Relaxed structures: P63/mmc C(0001) on Cmcm ScGe2(010)

17 cells of C(0001) on 6 of ScGe2(010), with [7-5-20] along [201]; the film is strained by +1.5% and −2.8% in the plane and +0.1% along its normal. The learned potential PET-MAD placed the film on the substrate, for up to three pairs of terminations. DFT then relaxed up to 6 Å on each side of the interface, with the rest of the substrate held and the rest of the film rigid, and the same atoms of each slab alone.

The interface (C136Ge48Sc24), relaxed in r2SCAN+rVV10:
208
Lattice="3.7774 7.7362 0 -7.5549 7.7362 0 0 0 40.32" pbc="T T F"
Ge 0.943 1.933 7.415
Ge -0.939 3.877 7.422
Ge -2.835 5.801 7.415
Ge 0.943 5.801 7.415
Ge -4.716 7.745 7.422
Ge -0.939 7.745 7.422
Ge 2.838 7.745 7.422
Ge -2.835 9.669 7.415
Ge 0.943 9.669 7.415
Ge -4.716 11.613 7.422
Ge -0.939 11.613 7.422
Ge -2.835 13.538 7.415
Sc -0.946 1.933 9.691
Sc -4.723 5.801 9.691
Sc -0.946 5.801 9.691
Sc 2.832 5.801 9.691
Sc -4.723 9.669 9.691
Sc -0.946 9.669 9.691
Ge -2.832 3.868 10.277
Ge 0.945 3.868 10.277
Ge -6.61 7.736 10.277
Ge -2.832 7.736 10.277
Ge 0.945 7.736 10.277
Ge -2.832 11.605 10.277
Ge -0.944 3.868 11.993
Ge -4.722 7.736 11.993
Ge -0.944 7.736 11.993
Ge 2.833 7.736 11.993
Ge -4.722 11.604 11.993
Ge -0.944 11.604 11.993
Sc 0.944 1.934 12.684
Sc -2.833 5.802 12.684
Sc 0.944 5.802 12.684
Sc -2.833 9.67 12.684
Sc 0.944 9.67 12.684
Sc -2.833 13.538 12.684
Ge -0.944 1.934 14.909
Ge -2.833 3.868 14.868
Ge 0.944 3.868 14.868
Ge -4.722 5.802 14.909
Ge -0.944 5.802 14.909
Ge 2.833 5.802 14.909
Ge -6.611 7.736 14.868
Ge -2.833 7.736 14.868
Ge 0.944 7.736 14.868
Ge -4.722 9.67 14.909
Ge -0.944 9.67 14.909
Ge -2.833 11.604 14.868
Sc -0.941 3.863 17.074
Sc -4.692 7.746 17.068
Sc -0.943 7.734 17.08
Sc 2.805 7.721 17.069
Sc -4.722 11.603 17.063
Sc -0.945 11.607 17.073
Ge -2.812 5.812 17.715
Ge -6.609 9.67 17.67
Ge 0.926 9.656 17.71
Ge -2.833 13.533 17.673
Ge 0.926 5.785 17.771
Ge -2.814 9.682 17.767
Ge -0.951 1.917 19.382
Ge -4.713 5.812 19.386
Ge -4.729 9.703 19.406
Ge -4.713 13.495 19.409
Ge -0.955 5.822 19.493
Ge -0.928 9.642 19.488
Sc -2.832 3.864 19.997
Sc -6.61 7.733 19.96
Sc 0.928 3.811 20.147
Sc -2.815 11.646 20.132
Sc 1.023 7.676 20.16
Sc -2.906 7.79 20.154
C 0.622 1.838 22.509
C -6.047 7.292 22.473
C -4.709 7.741 22.516
C 2.838 7.753 22.514
C -7.157 8.198 22.47
C -2.493 13.653 22.518
C -1.825 2.296 22.563
C -0.488 2.741 22.558
C -2.932 3.193 22.598
C -0.269 4.114 22.6
C -2.716 4.57 22.602
C 1.065 4.562 22.583
C -1.379 5.019 22.646
C -3.825 5.462 22.573
C 1.287 5.938 22.594
C 2.617 6.381 22.593
C -3.6 6.831 22.564
C 0.173 6.835 22.628
C -2.264 7.281 22.637
C 0.395 8.211 22.639
C -2.045 8.657 22.627
C 1.729 8.663 22.557
C -4.487 9.113 22.587
C -3.158 9.553 22.592
C -5.601 10.019 22.567
C -0.491 10.472 22.639
C -2.937 10.931 22.583
C -5.382 11.39 22.566
C -1.602 11.379 22.596
C -4.043 11.84 22.566
C -1.382 12.752 22.57
C -3.825 13.21 22.572
C -1.16 6.379 22.671
C -0.712 9.11 22.668
C -0.683 1.487 25.858
C 0.656 1.93 25.861
C -1.787 2.39 25.869
C 0.874 3.304 25.869
C -1.569 3.762 25.872
C -4.015 4.215 25.875
C -0.231 4.209 25.874
C -2.676 4.662 25.873
C 2.429 5.127 25.871
C -0.013 5.582 25.883
C -2.458 6.035 25.878
C 1.323 6.028 25.878
C -4.904 6.492 25.862
C -1.12 6.481 25.887
C -3.565 6.936 25.875
C -6.009 7.396 25.856
C 1.541 7.403 25.874
C 2.88 7.848 25.862
C -0.905 7.855 25.887
C -3.347 8.31 25.879
C 0.433 8.302 25.882
C -5.791 8.769 25.858
C -2.01 8.758 25.887
C -4.453 9.211 25.872
C 0.655 9.675 25.877
C -1.79 10.133 25.882
C -4.238 10.585 25.875
C -0.451 10.576 25.882
C -2.899 11.032 25.879
C -5.343 11.489 25.873
C -2.681 12.406 25.871
C -1.344 12.853 25.869
C -3.787 13.308 25.868
C -3.568 14.682 25.86
C 0.544 1.894 29.182
C -1.9 2.349 29.182
C -0.565 2.796 29.182
C -3.009 3.251 29.182
C -0.345 4.169 29.182
C -2.789 4.624 29.182
C 0.991 4.616 29.182
C -1.453 5.071 29.182
C -3.898 5.526 29.182
C 1.211 5.989 29.182
C -1.234 6.444 29.182
C 2.546 6.436 29.182
C -3.678 6.9 29.182
C 0.102 6.891 29.182
C -2.342 7.346 29.182
C -6.122 7.355 29.182
C -4.786 7.801 29.182
C 2.766 7.81 29.182
C -7.231 8.257 29.182
C 0.322 8.265 29.182
C -2.123 8.72 29.182
C 1.657 8.712 29.182
C -4.567 9.175 29.182
C -0.787 9.167 29.182
C -3.231 9.622 29.182
C -5.675 10.077 29.182
C -0.567 10.54 29.182
C -3.011 10.995 29.182
C -1.676 11.442 29.182
C -5.456 11.45 29.182
C -4.12 11.897 29.182
C -1.456 12.815 29.182
C -3.9 13.271 29.182
C -2.564 13.717 29.182
C -0.816 1.496 32.717
C 0.52 1.942 32.717
C -1.924 2.397 32.717
C 0.74 3.316 32.717
C -1.705 3.771 32.717
C -0.369 4.218 32.717
C -2.813 4.673 32.717
C 2.295 5.136 32.717
C -0.149 5.591 32.717
C -2.594 6.046 32.717
C 1.186 6.038 32.717
C -5.038 6.501 32.717
C -1.258 6.493 32.717
C -3.702 6.948 32.717
C -6.146 7.403 32.717
C 1.406 7.412 32.717
C -1.038 7.867 32.717
C 2.742 7.858 32.717
C -3.482 8.322 32.717
C 0.298 8.313 32.717
C -5.927 8.777 32.717
C -2.147 8.768 32.717
C -4.591 9.223 32.717
C 0.517 9.687 32.717
C -1.927 10.142 32.717
C -4.371 10.597 32.717
C -0.591 10.589 32.717
C -3.035 11.044 32.717
C -5.48 11.499 32.717
C -0.372 11.962 32.717
C -2.816 12.417 32.717
C -1.48 12.864 32.717
C -3.924 13.319 32.717
C -3.705 14.693 32.717

The strained slab of P63/mmc C(0001) alone (C136), relaxed in r2SCAN+rVV10:
136
Lattice="3.7774 7.7362 0 -7.5549 7.7362 0 0 0 24" pbc="T T F"
C 0.627 1.906 6.993
C -1.819 2.362 6.993
C -0.479 2.808 6.993
C -2.919 3.271 6.992
C -0.259 4.181 6.993
C -2.706 4.645 6.993
C 1.079 4.631 6.992
C -1.364 5.084 6.993
C -3.811 5.547 6.992
C 1.292 6.005 6.993
C 2.633 6.448 6.992
C -1.151 6.457 6.993
C -3.592 6.92 6.993
C 0.187 6.907 6.992
C -6.038 7.371 6.993
C -2.252 7.364 6.992
C -4.7 7.819 6.993
C 2.848 7.822 6.992
C -7.145 8.27 6.993
C 0.404 8.281 6.993
C -2.039 8.737 6.992
C 1.744 8.725 6.992
C -4.481 9.192 6.993
C -0.7 9.185 6.993
C -3.142 9.642 6.992
C -5.589 10.091 6.992
C -0.48 10.557 6.993
C -2.927 11.014 6.993
C -5.372 11.464 6.992
C -1.586 11.458 6.993
C -4.034 11.913 6.993
C -1.371 12.831 6.992
C -3.814 13.285 6.993
C -2.475 13.735 6.992
C -0.566 1.473 10.355
C 0.773 1.92 10.356
C -1.672 2.375 10.355
C 0.989 3.293 10.356
C -1.456 3.748 10.356
C -3.898 4.207 10.355
C -0.117 4.194 10.355
C -2.559 4.653 10.355
C 0.099 5.567 10.353
C -2.34 6.026 10.355
C 1.438 6.015 10.354
C -4.786 6.484 10.355
C -1.002 6.476 10.354
C -3.446 6.928 10.354
C -5.894 7.384 10.352
C 1.658 7.387 10.356
C -0.787 7.849 10.356
C 2.996 7.835 10.354
C -3.23 8.302 10.357
C 0.554 8.29 10.356
C -5.675 8.756 10.355
C -1.892 8.75 10.356
C -4.336 9.203 10.355
C 0.766 9.665 10.355
C -1.675 10.123 10.353
C -4.119 10.577 10.354
C -0.337 10.569 10.354
C -2.781 11.024 10.354
C -5.227 11.476 10.354
C -2.563 12.397 10.357
C -5.011 12.849 10.355
C -1.225 12.846 10.355
C -3.672 13.294 10.357
C -3.454 14.668 10.356
C 0.683 1.888 13.716
C -1.761 2.343 13.716
C -0.426 2.789 13.716
C -2.87 3.244 13.716
C -0.206 4.163 13.716
C -2.65 4.618 13.716
C 1.13 4.61 13.716
C -1.314 5.065 13.716
C -3.759 5.52 13.716
C 1.35 5.983 13.716
C -1.095 6.438 13.716
C 2.685 6.43 13.716
C -3.539 6.893 13.716
C 0.241 6.885 13.716
C -5.983 7.348 13.716
C -2.203 7.34 13.716
C -4.647 7.795 13.716
C 2.905 7.803 13.716
C -7.092 8.25 13.716
C 0.461 8.258 13.716
C -1.984 8.714 13.716
C 1.796 8.705 13.716
C -4.428 9.169 13.716
C -0.648 9.161 13.716
C -3.092 9.616 13.716
C -5.536 10.071 13.716
C -0.428 10.534 13.716
C -2.872 10.989 13.716
C -5.317 11.444 13.716
C -1.537 11.436 13.716
C -3.981 11.891 13.716
C -1.317 12.809 13.716
C -3.761 13.264 13.716
C -2.425 13.711 13.716
C -0.677 1.489 17.251
C 0.659 1.936 17.251
C -1.785 2.391 17.251
C 0.878 3.31 17.251
C -1.566 3.765 17.251
C -4.01 4.22 17.251
C -0.23 4.212 17.251
C -2.674 4.667 17.251
C 2.434 5.13 17.251
C -0.01 5.585 17.251
C -2.455 6.04 17.251
C 1.326 6.032 17.251
C -4.899 6.495 17.251
C -1.119 6.487 17.251
C -3.563 6.942 17.251
C -6.007 7.397 17.251
C 1.545 7.405 17.251
C -0.899 7.86 17.251
C 2.881 7.852 17.251
C -3.343 8.315 17.251
C 0.437 8.307 17.251
C -5.788 8.771 17.251
C -2.008 8.762 17.251
C -4.452 9.217 17.251
C 0.656 9.681 17.251
C -1.788 10.136 17.251
C -4.232 10.591 17.251
C -0.452 10.583 17.251
C -2.896 11.037 17.251
C -5.341 11.493 17.251
C -2.677 12.411 17.251
C -1.341 12.858 17.251
C -3.785 13.313 17.251
C -3.566 14.686 17.251

The interface (C136Ge48Sc24), relaxed in r2SCAN+rVV10:
208
Lattice="3.7774 7.7362 0 -7.5549 7.7362 0 0 0 40.32" pbc="T T F"
Sc -0.95 3.869 6.923
Sc -4.727 7.737 6.923
Sc -0.95 7.737 6.923
Sc 2.828 7.737 6.923
Sc -4.727 11.605 6.923
Sc -0.95 11.605 6.923
Ge 0.939 1.934 7.141
Ge -2.838 5.802 7.141
Ge 0.939 5.802 7.141
Ge -2.838 9.67 7.141
Ge 0.939 9.67 7.141
Ge -2.838 13.538 7.141
Ge -0.946 1.931 8.975
Ge -4.723 5.799 8.975
Ge -0.946 5.799 8.975
Ge 2.831 5.799 8.975
Ge -4.724 9.667 8.975
Ge -0.946 9.667 8.975
Sc -2.835 3.862 9.708
Sc 0.942 3.863 9.708
Sc -6.613 7.731 9.708
Sc -2.835 7.731 9.708
Sc 0.942 7.731 9.708
Sc -2.835 11.599 9.708
Ge 0.944 1.934 11.86
Ge -0.944 3.868 11.9
Ge -2.833 5.802 11.86
Ge 0.944 5.802 11.86
Ge -4.722 7.736 11.9
Ge -0.944 7.736 11.9
Ge 2.833 7.736 11.9
Ge -2.833 9.67 11.86
Ge 0.944 9.67 11.86
Ge -4.722 11.604 11.9
Ge -0.944 11.604 11.9
Ge -2.833 13.538 11.86
Sc -0.944 1.934 14.085
Sc -4.722 5.802 14.085
Sc -0.944 5.802 14.085
Sc 2.833 5.802 14.085
Sc -4.722 9.67 14.085
Sc -0.944 9.67 14.085
Ge -2.833 3.868 14.775
Ge 0.944 3.868 14.775
Ge -6.611 7.736 14.775
Ge -2.833 7.736 14.775
Ge 0.944 7.736 14.775
Ge -2.833 11.604 14.775
Ge -0.946 3.868 16.497
Ge -4.721 7.739 16.497
Ge -0.965 7.706 16.494
Ge 2.852 7.763 16.483
Ge -4.741 11.577 16.485
Ge -0.923 11.637 16.494
Sc 0.97 5.811 17.033
Sc -2.804 9.683 17.035
Sc 0.919 9.659 17.041
Sc -2.859 13.531 17.035
Sc 0.942 1.934 17.4
Sc -2.834 5.803 17.418
Ge 2.832 5.801 19.211
Ge 0.939 7.731 19.194
Ge -0.94 9.678 19.238
Ge -2.834 11.607 19.189
Ge -1.131 1.859 19.437
Ge 1.019 4.05 19.444
Ge -4.922 5.735 19.445
Ge -0.752 5.857 19.431
Ge -4.536 9.732 19.41
Ge -2.895 3.673 19.465
Ge -6.683 7.551 19.453
Ge -2.752 7.939 19.462
C -0.312 1.697 22.984
C -0.096 3.071 22.981
C -2.54 3.52 22.986
C 1.244 3.516 22.981
C -1.202 3.971 22.985
C -3.648 4.42 22.982
C 1.458 4.891 22.994
C -0.986 5.344 22.986
C -3.427 5.793 22.986
C 0.354 5.791 22.994
C -2.091 6.248 22.982
C -5.872 6.255 23.004
C -4.531 6.697 22.995
C 3.016 6.711 23.001
C -6.976 7.157 23.001
C 0.57 7.165 22.991
C -1.872 7.62 22.982
C 1.909 7.611 22.993
C -4.316 8.07 22.991
C -0.534 8.067 22.982
C -6.76 8.531 22.988
C -2.978 8.521 22.983
C -5.419 8.974 22.983
C 2.127 8.985 22.991
C -0.319 9.439 22.98
C -2.763 9.895 22.977
C 1.02 9.883 22.987
C -5.206 10.348 22.98
C -1.425 10.342 22.976
C -3.868 10.798 22.977
C -1.21 11.715 22.981
C -3.653 12.172 22.988
C -2.313 12.618 22.992
C -4.758 13.074 22.994
C -1.329 2.632 26.308
C 0.011 3.078 26.308
C -2.434 3.535 26.308
C 0.225 4.452 26.308
C -2.22 4.909 26.308
C 1.563 4.903 26.309
C -4.661 5.363 26.309
C -0.88 5.355 26.308
C -3.324 5.813 26.307
C -5.767 6.264 26.31
C 1.783 6.275 26.31
C -0.662 6.728 26.308
C 3.122 6.722 26.312
C -3.107 7.186 26.308
C 0.676 7.175 26.309
C -5.552 7.637 26.31
C -1.768 7.63 26.307
C -4.214 8.086 26.307
C 3.336 8.096 26.309
C -6.657 8.538 26.309
C 0.89 8.548 26.308
C -1.551 9.003 26.308
C 2.228 8.996 26.309
C -3.998 9.46 26.307
C -0.214 9.452 26.307
C -6.44 9.911 26.307
C -2.658 9.905 26.306
C -5.102 10.363 26.307
C 0.005 10.825 26.308
C -2.438 11.278 26.308
C -4.886 11.737 26.308
C -1.1 11.727 26.308
C -3.545 12.18 26.308
C -3.329 13.554 26.311
C -0.342 1.738 29.642
C -0.122 3.111 29.642
C -2.566 3.566 29.642
C 1.214 3.558 29.642
C -1.23 4.013 29.642
C -3.675 4.468 29.642
C 1.434 4.931 29.642
C -1.011 5.386 29.642
C -3.455 5.841 29.642
C 0.325 5.833 29.642
C -5.899 6.296 29.642
C -2.119 6.288 29.642
C -4.563 6.743 29.642
C 2.989 6.752 29.642
C -7.008 7.198 29.642
C 0.545 7.207 29.642
C -1.9 7.662 29.642
C 1.88 7.653 29.642
C -4.344 8.117 29.642
C -0.564 8.108 29.642
C -6.788 8.572 29.642
C -3.008 8.563 29.642
C -5.452 9.019 29.642
C 2.1 9.027 29.642
C -0.344 9.482 29.642
C -2.788 9.937 29.642
C 0.992 9.929 29.642
C -5.233 10.392 29.642
C -1.453 10.384 29.642
C -3.897 10.839 29.642
C -1.233 11.757 29.642
C -3.677 12.212 29.642
C -2.341 12.659 29.642
C -4.786 13.114 29.642
C 0.962 2.258 33.177
C -1.482 2.713 33.177
C -0.146 3.159 33.177
C -2.59 3.615 33.177
C 0.074 4.533 33.177
C -2.371 4.988 33.177
C 1.409 4.98 33.177
C -4.815 5.443 33.177
C -1.035 5.435 33.177
C -3.479 5.89 33.177
C -5.923 6.345 33.177
C 1.629 6.353 33.177
C -0.815 6.808 33.177
C 2.965 6.8 33.177
C -3.259 7.263 33.177
C 0.521 7.255 33.177
C -5.704 7.718 33.177
C -1.924 7.71 33.177
C -4.368 8.165 33.177
C 3.184 8.174 33.177
C -6.812 8.62 33.177
C 0.74 8.629 33.177
C -1.704 9.084 33.177
C 2.076 9.075 33.177
C -4.148 9.539 33.177
C -0.368 9.53 33.177
C -2.812 9.986 33.177
C -5.257 10.441 33.177
C -0.149 10.904 33.177
C -2.593 11.359 33.177
C -5.037 11.814 33.177
C -1.257 11.806 33.177
C -3.701 12.261 33.177
C -3.482 13.634 33.177
